LaY2F3At6 (Cm)

LaY2F3At6 was modelled from LaFAt2 (R3m; itself a constructed crystal) by replacing 66.7% of the La by Y in an ordered pattern.

Structure relaxed by r2SCAN+D3(BJ) in a DFT program. Relaxed separately: the hybrid HSE06+D3(BJ) and rVV10.

Computing times, on virtual CPUs of a shared AMD EPYC server
Method | k-points | One run
r2SCAN+D3(BJ) | 4×4×3 | 2.5 min on 2 CPUs
rVV10 | 4×4×3 | 2 min on 2 CPUs
HSE06+D3(BJ) | 2×2×2 | 1.7 min on 2 CPUs
One run is the wall time to compute the 12-atom cell from scratch, at fixed geometry with those k-points, plus any analysis of its bands, orbitals and charges, which differs between methods. Semilocal runs correct the energies, forces and stresses of HSE06+D3(BJ) for a coarse k-mesh, and a single run's time leaves them out.

Spin-orbit coupling splits the 6p bands of At by 2 eV or more, so the gaps, masses and densities of states of a method without it are rough. HSE06+D3(BJ): In tests on layered crystals, this functional made a layer's own lattice about 1% too small, and put the layers about 3% too close. The HSE06+D3(BJ) k-mesh is coarse, which can put its gap about 0.05 eV off.

{"space_group": "Cm (No. 8)", "abc_angstrom": [7.254, 12.565, 8.478], "angles": [90, 106.57, 90], "sites": [["F", "4b", 0.493, 0.1735, 0.9995], ["F", "2a", 0.0138, 0, 0.0002], ["Y", "4b", 0.1665, 0.1666, 0.9996], ["La", "2a", 0.6665, 0, 0.9996], ["At", "2a", 0.4212, 0, 0.2808], ["At", "4b", 0.4296, 0.3306, 0.2804], ["At", "4b", 0.2424, 0.3306, 0.7185], ["At", "2a", 0.2338, 0, 0.7184]]}

At 0 K, r2SCAN+D3(BJ) finds no imaginary vibration at the zone centre. Its r2SCAN+D3(BJ) energy of mixing from LaFAt2 and YFAt2 in the R3m structure is +5 meV/atom.

Method | Band gap (eV) | Formation energy (eV/atom) | Volume per atom (Å³) | Bulk modulus (GPa)
r2SCAN+D3(BJ) | 2.41 | −2.621 | 30.86 | n/a
HSE06+D3(BJ) | 2.83 | −2.592 | 29.07 | 34
rVV10 | 1.93 | −2.357 | 31.15 | 30

In r2SCAN+D3(BJ) the gap is direct in this ordered cell; the valence edge is mainly At p; the conduction edge is mainly Y d and La d.